Relaxed structures: R-3 CaSnF6(01-12) on Pca21 HfO2(210)

2 cells of CaSnF6(01-12) on 1 of HfO2(210), with [2-1-10] along [001]; the film is strained by −2.7% and −4.0% in the plane and +0.3% along its normal. The learned potential PET-MAD placed the film on the substrate, for up to three pairs of terminations. DFT then relaxed up to 6 Å on each side of the interface, with the rest of the substrate held and the rest of the film rigid, and the same atoms of each slab alone.

The interface (10 Ca, 60 F, 32 Hf, 64 O and 10 Sn atoms), relaxed in r2SCAN+rVV10:
176
Lattice="5.0371 0 0 0 11.3077 0 0 0 51.2" pbc="T T F"
O 1.145 0.818 6.638
O 0.89 6.325 6.639
Hf 0.137 10.591 7.309
O 1.354 8.991 7.422
Hf 2.059 5.002 7.465
O 0.923 3.382 7.606
O 3.919 8.879 7.579
O 3.427 3.358 7.685
O 3.421 0.025 7.995
Hf 2.258 1.742 8.028
Hf 0.121 7.396 8.148
O 3.447 6.15 8.353
Hf 2.619 9.496 9.015
O 0.901 10.839 9.117
O 0.978 5.498 9.158
Hf 4.829 3.634 9.301
O 1.148 2.039 9.728
O 3.681 1.97 9.927
O 1.318 8.009 9.852
O 3.848 7.971 10.039
O 3.191 4.414 10.346
Hf 2.591 6.344 10.376
Hf 4.982 0.486 10.699
O 3.268 10.613 10.651
Hf 2.443 2.752 11.434
O 0.644 3.852 11.366
Hf 0.015 8.207 11.719
O 0.719 10.094 11.727
O 1.261 6.49 12.034
O 1.261 1.196 12.222
O 3.779 6.416 12.175
O 3.779 1.123 12.363
O 3.213 8.821 12.642
Hf 2.522 10.729 12.667
O 3.213 3.809 12.976
Hf 0.003 4.918 12.97
Hf 2.522 7.142 13.743
O 0.694 8.252 13.737
Hf 0.003 1.331 14.046
O 0.694 3.239 14.071
O 1.261 10.938 14.35
O 1.261 5.644 14.538
O 3.779 10.864 14.491
O 3.779 5.571 14.679
O 3.213 1.961 14.958
Hf 2.522 3.869 14.983
O 3.213 8.257 15.293
Hf 0.003 9.366 15.286
Hf 2.522 0.283 16.059
O 0.694 1.392 16.052
Hf 0.003 5.779 16.362
O 0.694 7.687 16.387
O 1.261 4.078 16.666
O 3.779 4.004 16.807
O 1.261 10.092 16.854
O 3.779 10.018 16.995
O 3.213 6.409 17.274
Hf 2.522 8.317 17.299
O 3.213 1.397 17.608
Hf 0.003 2.506 17.602
Hf 2.522 4.73 18.375
O 0.694 5.839 18.369
O 0.694 0.827 18.703
Hf 0.003 10.227 18.678
O 1.261 8.525 18.982
O 3.779 8.452 19.123
O 1.261 3.232 19.17
O 3.782 3.133 19.364
Hf 2.528 1.436 19.637
O 3.249 10.86 19.658
Hf 4.967 6.901 19.899
O 3.158 5.777 19.966
Hf 2.475 9.165 20.688
O 0.756 10.344 20.692
Hf 0.076 3.302 20.988
O 0.66 5.23 20.996
O 1.34 1.694 21.309
O 1.168 7.676 21.379
O 3.852 1.6 21.527
O 3.667 7.569 21.578
Hf 2.319 5.985 22.027
O 3.506 4.121 22.203
Hf 0.083 0.093 22.351
O 3.462 9.99 22.366
O 0.989 3.55 23.011
Hf 2.67 2.248 23.173
Hf 4.748 7.967 23.255
O 0.971 9.59 23.29
O 0.902 6.369 23.57
O 1.412 0.777 23.699
O 3.437 6.28 23.732
Hf 4.643 4.711 23.905
O 3.859 0.621 23.968
Hf 2.598 10.387 24.227
O 3.537 3.242 24.738
O 3.724 8.795 24.831
F 0.787 10.556 25.701
F 0.329 4.967 25.872
F 1.882 1.788 26.681
F 1.792 7.449 26.712
F 3.011 10.637 26.662
F 2.882 4.945 26.827
Ca 3.827 2.958 27.03
Ca 3.821 8.557 27.116
Sn 1.273 0.065 27.423
Sn 1.242 5.722 27.501
F 4.661 1.032 27.829
F 4.638 6.676 27.964
F 0.561 9.679 28.102
F 0.56 4.011 28.165
F 2.14 0.449 29.115
F 2.147 6.183 29.157
F 3.173 3.276 29.371
F 3.16 8.961 29.365
F 0.501 2.723 30.613
F 4.58 5.361 30.564
F 0.493 8.379 30.592
F 4.579 11.014 30.558
Ca 1.373 0.796 31.188
Sn 3.892 3.624 31.186
Ca 1.373 6.45 31.188
Sn 3.892 9.278 31.186
F 3.177 1.914 31.828
F 2.273 4.539 31.825
F 3.177 7.568 31.828
F 2.273 10.193 31.825
F 4.689 3.942 32.967
F 4.689 9.595 32.967
F 0.575 1.126 33.28
F 0.575 6.78 33.28
F 2.985 0.516 34.418
F 2.091 3.148 34.418
F 2.985 6.17 34.418
F 2.091 8.802 34.418
Sn 1.373 1.44 35.06
Ca 3.892 4.265 35.062
Sn 1.373 7.094 35.06
Ca 3.892 9.919 35.062
F 4.792 2.355 35.699
F 0.659 5.383 35.702
F 4.792 8.009 35.699
F 0.659 11.037 35.702
F 2.17 1.757 36.841
F 2.17 7.411 36.841
F 3.093 4.596 37.154
F 3.093 10.25 37.154
F 4.61 0.964 38.292
F 0.466 3.986 38.292
F 4.61 6.617 38.292
F 0.466 9.639 38.292
Ca 1.373 2.081 38.936
Sn 3.892 4.909 38.935
Ca 1.373 7.735 38.936
Sn 3.892 10.563 38.935
F 2.276 0.162 39.569
F 3.219 3.174 39.563
F 2.276 5.816 39.569
F 3.219 8.828 39.563
F 4.742 5.23 40.688
F 4.742 10.884 40.688
F 0.76 2.399 41.105
F 0.76 8.052 41.105
F 3.156 1.76 42.2
F 2.242 4.478 42.167
F 3.156 7.414 42.2
F 2.242 10.132 42.167
Ca 4.1 5.529 42.779
Ca 4.1 11.183 42.779
Sn 1.58 2.743 42.88
Sn 1.58 8.397 42.88
F 0.84 1.008 43.516
F 4.969 3.653 43.465
F 0.84 6.662 43.516
F 4.969 9.307 43.465
F 2.463 3.121 44.543
F 2.463 8.775 44.543

The strained slab of R-3 CaSnF6(01-12) alone (10 Ca, 60 F and 10 Sn atoms), relaxed in r2SCAN+rVV10:
80
Lattice="5.0371 0 0 0 11.3077 0 0 0 32" pbc="T T F"
F 0.173 4.576 6.657
F 4.815 0.977 6.831
F 1.79 7.204 6.979
F 2.237 10.404 7.275
F 2.727 4.727 7.637
F 2.049 1.862 7.816
Ca 3.984 2.957 8.042
Sn 1.062 5.673 8.012
Sn 0.96 0.264 8.227
Ca 3.141 8.543 8.188
F 4.519 6.833 8.259
F 4.964 9.882 8.41
F 0.423 4.257 9.202
F 4.793 1.325 9.364
F 1.875 6.564 9.601
F 1.986 0.016 9.888
F 3.114 3.311 10.232
F 3.007 8.882 10.309
F 0.461 8.37 11.336
F 4.521 5.425 11.447
F 4.574 11.003 11.39
F 0.549 2.777 11.505
Ca 1.383 0.801 12.007
Sn 3.902 3.63 12.006
Ca 1.383 6.455 12.007
Sn 3.902 9.284 12.006
F 3.187 1.919 12.647
F 2.283 4.545 12.644
F 3.187 7.573 12.647
F 2.283 10.199 12.644
F 4.699 3.947 13.786
F 4.699 9.601 13.786
F 0.584 1.132 14.099
F 0.584 6.786 14.099
F 2.995 0.522 15.237
F 2.101 3.153 15.237
F 2.995 6.175 15.237
F 2.101 8.807 15.237
Sn 1.383 1.445 15.88
Ca 3.902 4.271 15.881
Sn 1.383 7.099 15.88
Ca 3.902 9.925 15.881
F 4.802 2.36 16.518
F 0.669 5.389 16.521
F 4.802 8.014 16.518
F 0.669 11.043 16.521
F 2.18 1.763 17.66
F 2.18 7.416 17.66
F 3.103 4.601 17.973
F 3.103 10.255 17.973
F 4.619 0.969 19.111
F 0.476 3.991 19.111
F 4.619 6.623 19.111
F 0.476 9.645 19.111
Ca 1.383 2.087 19.755
Sn 3.902 4.915 19.754
Ca 1.383 7.74 19.755
Sn 3.902 10.569 19.754
F 2.286 0.167 20.388
F 3.229 3.179 20.382
F 2.286 5.821 20.388
F 3.229 8.833 20.382
F 4.752 5.235 21.507
F 4.752 10.889 21.507
F 0.77 2.404 21.924
F 0.77 8.058 21.924
F 3.166 1.765 23.019
F 2.252 4.483 22.986
F 3.166 7.419 23.019
F 2.252 10.137 22.986
Ca 4.11 5.534 23.598
Ca 4.11 11.188 23.598
Sn 1.59 2.749 23.699
Sn 1.59 8.402 23.699
F 0.85 1.014 24.335
F 4.979 3.659 24.284
F 0.85 6.668 24.335
F 4.979 9.313 24.284
F 2.473 3.127 25.362
F 2.473 8.781 25.362
